Relaxed structures: Immm K2PtS2(011) on P3121 Te(10-10)

6 cells of K2PtS2(011) on 5 of Te(10-10), with [100] along [1-21-3]; the film is strained by +3.7% and +1.3% in the plane and −1.7% along its normal. The learned potential PET-MAD placed the film on the substrate, for up to three pairs of terminations. DFT then relaxed up to 6 Å on each side of the interface, with the rest of the substrate held and the rest of the film rigid, and the same atoms of each slab alone.

The interface (48 K, 24 Pt, 48 S and 90 Te atoms), relaxed in r2SCAN+rVV10:
210
Lattice="4.4666 5.9503 0 -13.3997 11.9007 0 0 0 57.6" pbc="T T F"
Te -6.184 5.838 6.882
Te -1.718 5.838 6.882
Te 2.749 5.838 6.882
Te -10.651 11.788 6.882
Te -6.184 11.788 6.882
Te 1.069 1.902 7.794
Te -7.864 7.852 7.794
Te -3.398 7.852 7.794
Te 1.069 7.852 7.794
Te -7.864 13.802 7.794
Te -1.65 3.876 8.906
Te 2.817 3.876 8.906
Te -10.583 9.827 8.906
Te -6.116 9.827 8.906
Te -1.65 9.826 8.906
Te -3.894 5.936 10.802
Te 0.573 5.936 10.802
Te -12.827 11.886 10.802
Te -8.36 11.886 10.802
Te -3.894 11.886 10.802
Te -1.185 1.983 11.815
Te -5.651 7.934 11.815
Te -1.185 7.934 11.815
Te -10.118 13.884 11.815
Te -5.651 13.884 11.815
Te -3.874 3.967 12.842
Te 0.592 3.967 12.842
Te -8.341 9.917 12.842
Te -3.874 9.917 12.842
Te -8.341 15.868 12.842
Te -6.107 5.95 14.657
Te -1.641 5.95 14.657
Te 2.826 5.95 14.657
Te -10.574 11.901 14.657
Te -6.107 11.901 14.657
Te 1.048 1.983 15.684
Te -7.885 7.934 15.684
Te -3.418 7.934 15.684
Te 1.048 7.934 15.684
Te -7.885 13.884 15.684
Te -1.641 3.967 16.71
Te 2.826 3.967 16.71
Te -10.574 9.917 16.71
Te -6.107 9.917 16.71
Te -1.641 9.917 16.71
Te -3.874 5.95 18.526
Te 0.592 5.95 18.526
Te -12.807 11.901 18.526
Te -8.341 11.901 18.526
Te -3.874 11.901 18.526
Te -1.185 1.983 19.552
Te -5.651 7.934 19.552
Te -1.185 7.934 19.552
Te -10.118 13.884 19.552
Te -5.651 13.884 19.552
Te -3.874 3.967 20.578
Te 0.592 3.967 20.578
Te -8.341 9.917 20.578
Te -3.874 9.917 20.578
Te -8.341 15.868 20.578
Te -6.107 5.95 22.394
Te -1.641 5.95 22.394
Te 2.826 5.95 22.394
Te -10.574 11.901 22.394
Te -6.107 11.901 22.394
Te 1.048 1.983 23.42
Te -7.885 7.934 23.42
Te -3.418 7.934 23.42
Te 1.048 7.934 23.42
Te -7.885 13.884 23.42
Te 2.828 3.992 24.418
Te -10.555 9.929 24.423
Te -1.644 9.942 24.411
Te -1.639 3.981 24.45
Te -6.116 9.948 24.455
Te -3.899 6.056 26.16
Te -12.803 11.993 26.173
Te 0.582 5.857 26.401
Te -8.379 11.906 26.387
Te -3.841 11.965 26.352
Te -1.258 1.955 27.275
Te -1.23 7.867 27.308
Te -5.661 7.991 27.288
Te -10.202 13.912 27.269
Te -5.694 13.883 27.386
Te -3.88 3.983 28.047
Te -8.279 15.857 28.045
Te -3.82 9.915 28.285
Te 0.281 4.006 28.528
Te -8.948 10.25 28.618
K -11.875 12.511 30.666
K -2.198 5.683 30.801
K -8.028 7.494 30.778
K -5.955 10.569 30.934
K 0.08 8.537 31.071
K -9.695 15.447 31.055
S -1.106 2.602 31.346
S -8.601 12.472 31.336
S -6.328 15.433 31.328
S 1.086 5.585 31.383
S -4.83 7.555 31.373
S -2.626 10.539 31.425
Pt 2.971 6.51 32.527
Pt -8.976 10.442 32.542
Pt -6.734 13.416 32.517
Pt 0.72 3.538 32.559
Pt -5.217 5.516 32.57
Pt -2.997 8.493 32.585
S 0.385 1.465 33.695
S -3.343 6.433 33.741
S -9.333 8.385 33.703
S -7.127 11.395 33.745
S 2.571 4.491 33.768
S -1.136 9.431 33.785
K -2.275 3.387 34.271
K -0.066 6.356 34.292
K -6.016 8.33 34.262
K -3.784 11.315 34.285
K -9.741 13.281 34.268
K -7.486 16.27 34.256
K 1.277 3.101 36.364
K -4.679 5.085 36.364
K 3.51 6.076 36.364
K -2.445 8.06 36.364
K -8.401 10.043 36.364
K -6.168 13.018 36.364
S -1.363 5.011 36.878
S -7.319 6.995 36.878
S 0.87 7.986 36.878
S -5.085 9.97 36.878
S -11.041 11.953 36.878
S -8.808 14.928 36.878
Pt -1.732 2.969 38.068
Pt 0.501 5.944 38.068
Pt -5.455 7.928 38.068
Pt -3.221 10.903 38.068
Pt -9.177 12.886 38.068
Pt -6.943 15.861 38.068
S 0.131 3.903 39.258
S -5.825 5.887 39.258
S 2.364 6.878 39.258
S -3.591 8.862 39.258
S -9.547 10.845 39.258
S -7.314 13.82 39.258
K -2.512 5.813 39.772
K -8.467 7.797 39.772
K -0.278 8.788 39.772
K -6.234 10.772 39.772
K -12.189 12.755 39.772
K -9.956 15.73 39.772
K -1.146 2.551 41.892
K 1.087 5.526 41.892
K -4.868 7.509 41.892
K -2.635 10.484 41.892
K -8.59 12.468 41.892
K -6.357 15.443 41.892
S -3.786 4.46 42.406
S -1.553 7.435 42.406
S -7.508 9.419 42.406
S -5.275 12.394 42.406
S -11.23 14.377 42.406
S -8.997 17.353 42.406
Pt -1.922 5.393 43.596
Pt -7.877 7.377 43.596
Pt 0.311 8.368 43.596
Pt -5.644 10.352 43.596
Pt -11.599 12.335 43.596
Pt -9.366 15.31 43.596
S -2.292 3.352 44.785
S -0.059 6.328 44.785
S -6.014 8.311 44.785
S -3.781 11.286 44.785
S -9.736 13.27 44.785
S -7.503 16.245 44.785
K 1.021 3.279 45.3
K -4.934 5.262 45.3
K 3.254 6.254 45.3
K -2.701 8.238 45.3
K -8.656 10.221 45.3
K -6.423 13.196 45.3
K -1.386 4.99 47.363
K -7.342 6.973 47.363
K 0.847 7.965 47.363
K -5.108 9.948 47.363
K -11.064 11.932 47.363
K -8.83 14.907 47.363
S -0.297 1.932 47.911
S 1.936 4.908 47.911
S -4.019 6.891 47.911
S -9.974 8.875 47.911
S -1.786 9.866 47.911
S -7.741 11.85 47.911
Pt 1.568 2.859 49.1
Pt -4.387 4.843 49.1
Pt 3.801 5.834 49.1
Pt -2.154 7.818 49.1
Pt -8.11 9.801 49.1
Pt -5.876 12.777 49.1
S -2.553 5.8 50.305
S -8.508 7.783 50.305
S -0.319 8.775 50.305
S -6.275 10.758 50.305
S -12.23 12.742 50.305
S -9.997 15.717 50.305
K -1.575 2.781 50.676
K 0.659 5.756 50.676
K -5.297 7.74 50.676
K -3.063 10.715 50.676
K -9.019 12.699 50.676
K -6.786 15.674 50.676

The strained slab of Immm K2PtS2(011) alone (48 K, 24 Pt and 48 S atoms), relaxed in r2SCAN+rVV10:
120
Lattice="4.4666 5.9503 0 -13.3997 11.9007 0 0 0 33.6" pbc="T T F"
K -2.119 5.6 6.974
K -8.076 7.583 6.973
K 0.114 8.575 6.973
K -5.841 10.558 6.975
K -11.798 12.541 6.973
K -9.563 15.516 6.975
S -1.135 2.577 7.31
S 1.098 5.552 7.31
S -4.858 7.535 7.31
S -2.624 10.51 7.31
S -8.58 12.493 7.31
S -6.346 15.469 7.31
Pt 0.703 3.527 8.519
Pt -5.253 5.51 8.518
Pt 2.936 6.502 8.519
Pt -3.02 8.485 8.519
Pt -8.975 10.469 8.519
Pt -6.742 13.444 8.519
S 0.331 1.481 9.715
S 2.564 4.457 9.715
S -3.392 6.44 9.715
S -9.347 8.423 9.715
S -1.158 9.415 9.715
S -7.114 11.399 9.716
K -2.288 3.373 10.256
K -0.056 6.349 10.256
K -6.012 8.332 10.255
K -3.776 11.306 10.257
K -9.734 13.29 10.256
K -7.498 16.265 10.256
K 1.256 3.106 12.335
K -4.699 5.089 12.335
K 3.49 6.081 12.335
K -2.466 8.065 12.335
K -8.421 10.048 12.335
K -6.188 13.023 12.335
S -1.384 5.016 12.849
S -7.339 6.999 12.849
S 0.849 7.991 12.849
S -5.106 9.974 12.849
S -11.061 11.958 12.849
S -8.828 14.933 12.849
Pt -1.753 2.974 14.039
Pt 0.48 5.949 14.039
Pt -5.475 7.932 14.039
Pt -3.242 10.907 14.039
Pt -9.197 12.891 14.039
Pt -6.964 15.866 14.039
S 0.11 3.908 15.228
S -5.845 5.891 15.228
S 2.344 6.883 15.228
S -3.612 8.867 15.228
S -9.567 10.85 15.228
S -7.334 13.825 15.228
K -2.532 5.818 15.743
K -8.488 7.801 15.743
K -0.299 8.793 15.743
K -6.254 10.776 15.743
K -12.21 12.76 15.743
K -9.976 15.735 15.743
K -1.166 2.555 17.863
K 1.067 5.53 17.863
K -4.888 7.514 17.863
K -2.655 10.489 17.863
K -8.611 12.472 17.863
K -6.377 15.448 17.863
S -3.806 4.465 18.377
S -1.573 7.44 18.377
S -7.529 9.424 18.377
S -5.295 12.399 18.377
S -11.251 14.382 18.377
S -9.017 17.357 18.377
Pt -1.942 5.398 19.567
Pt -7.898 7.381 19.567
Pt 0.291 8.373 19.567
Pt -5.664 10.357 19.567
Pt -11.62 12.34 19.567
Pt -9.386 15.315 19.567
S -2.312 3.357 20.756
S -0.079 6.332 20.756
S -6.034 8.316 20.756
S -3.801 11.291 20.756
S -9.757 13.274 20.756
S -7.523 16.25 20.756
K 1.001 3.284 21.271
K -4.955 5.267 21.271
K 3.234 6.259 21.271
K -2.721 8.242 21.271
K -8.677 10.226 21.271
K -6.443 13.201 21.271
K -1.407 4.995 23.334
K -7.362 6.978 23.334
K 0.827 7.97 23.334
K -5.129 9.953 23.334
K -11.084 11.937 23.334
K -8.851 14.912 23.334
S -0.317 1.937 23.881
S 1.916 4.912 23.881
S -4.039 6.896 23.881
S -9.995 8.879 23.881
S -1.806 9.871 23.881
S -7.761 11.854 23.881
Pt 1.548 2.864 25.071
Pt -4.408 4.847 25.071
Pt 3.781 5.839 25.071
Pt -2.175 7.823 25.071
Pt -8.13 9.806 25.071
Pt -5.897 12.781 25.071
S -2.573 5.804 26.275
S -8.529 7.788 26.275
S -0.34 8.78 26.275
S -6.295 10.763 26.275
S -12.251 12.747 26.275
S -10.017 15.722 26.275
K -1.595 2.786 26.647
K 0.638 5.761 26.647
K -5.317 7.745 26.647
K -3.084 10.72 26.647
K -9.039 12.703 26.647
K -6.806 15.678 26.647
